Relaxed crystal structures

LiBa2GaS4 (P21/m), relaxed in r2SCAN+rVV10:
{"group": "P2_1/m", "cell": {"a": 7.211, "b": 6.954, "c": 8.225, "beta": 106.57}, "sites": [["Li", "2e", 0.2212, 0.25, 0.3054], ["Ba", "2e", 0.745, 0.25, 0.4368], ["Ba", "2e", 0.7599, 0.25, 0.9398], ["Ga", "2e", 0.2236, 0.25, 0.8042], ["S", "2e", 0.3959, 0.25, 0.0847], ["S", "2e", 0.4019, 0.25, 0.6131], ["S", "4f", 0.0117, 0.0011, 0.7472]]}

Ba2ScTaS6 (P-3m1), relaxed in r2SCAN+rVV10:
{"group": "P-3m1", "cell": {"a": 6.8, "c": 6.07}, "sites": [["Ba", "2d", "1/3", "2/3", 0.7251], ["Sc", "1a", 0, 0, 0], ["Ta", "1b", 0, 0, 0.5], ["S", "6i", 0.1681, 0.8319, 0.2621]]}

Ba2IrTaS6 (P-3m1), relaxed in r2SCAN+rVV10:
{"group": "P-3m1", "cell": {"a": 6.76, "c": 5.815}, "sites": [["Ba", "2d", "1/3", "2/3", 0.7736], ["Ir", "1a", 0, 0, 0], ["Ta", "1b", 0, 0, 0.5], ["S", "6i", 0.1653, 0.8347, 0.2434]]}

Ba2IrVS6 (P-3m1), relaxed in r2SCAN+rVV10:
{"group": "P-3m1", "cell": {"a": 6.662, "c": 5.731}, "sites": [["Ba", "2d", "1/3", "2/3", 0.7648], ["Ir", "1a", 0, 0, 0], ["V", "1b", 0, 0, 0.5], ["S", "6i", 0.1635, 0.8365, 0.2506]]}

BaTiS3 (Cc), relaxed in r2SCAN+rVV10:
{"group": "Cc", "cell": {"a": 6.744, "b": 11.706, "c": 5.805, "beta": 91.82}, "sites": [["Ba", "4a", 0, 0.3365, 0.25], ["Ti", "4a", 0.0005, 0.022, 0.0131], ["S", "4a", -0.0003, 0.8355, 0.2359], ["S", "4a", 0.2488, 0.085, 0.264], ["S", "4a", 0.751, 0.0849, 0.2445]]}

KBaTa2S6 (P-6m2), relaxed in r2SCAN+rVV10:
{"group": "P-6m2", "cell": {"a": 6.86, "c": 5.801}, "sites": [["K", "1a", 0, 0, 0], ["Ba", "1d", "1/3", "2/3", 0.5], ["Ta", "2i", "2/3", "1/3", 0.2478], ["S", "3j", 0.4988, 0.5012, 0], ["S", "3k", 0.8332, 0.1668, 0.5]]}

KBaTa2S6 (P-3m1), relaxed in PBEsol:
{"group": "P-3m1", "cell": {"a": 6.792, "c": 11.557}, "sites": [["Ba", "2d", "1/3", "2/3", 0.1322], ["K", "2d", "1/3", "2/3", 0.6204], ["Ta", "1a", 0, 0, 0], ["Ta", "2c", 0, 0, 0.2557], ["Ta", "1b", 0, 0, 0.5], ["S", "6i", 0.8312, 0.1688, 0.1236], ["S", "6i", 0.1688, 0.8312, 0.3737]]}

Ba2HfTiS6 (Cm), relaxed in r2SCAN+rVV10:
{"group": "Cm", "cell": {"a": 11.816, "b": 6.796, "c": 6.031, "beta": 96.48}, "sites": [["Ba", "2a", 0.334, 0, 0.748], ["Ba", "2a", 0.6546, 0, 0.2664], ["Hf", "2a", 0.9792, 0, 0.03], ["Ti", "2a", 0.0064, 0, 0.5372], ["S", "2a", 0.1567, 0, 0.3074], ["S", "2a", 0.8259, 0, 0.7117], ["S", "4b", 0.0788, 0.2483, 0.7829], ["S", "4b", 0.9055, 0.2539, 0.2597]]}
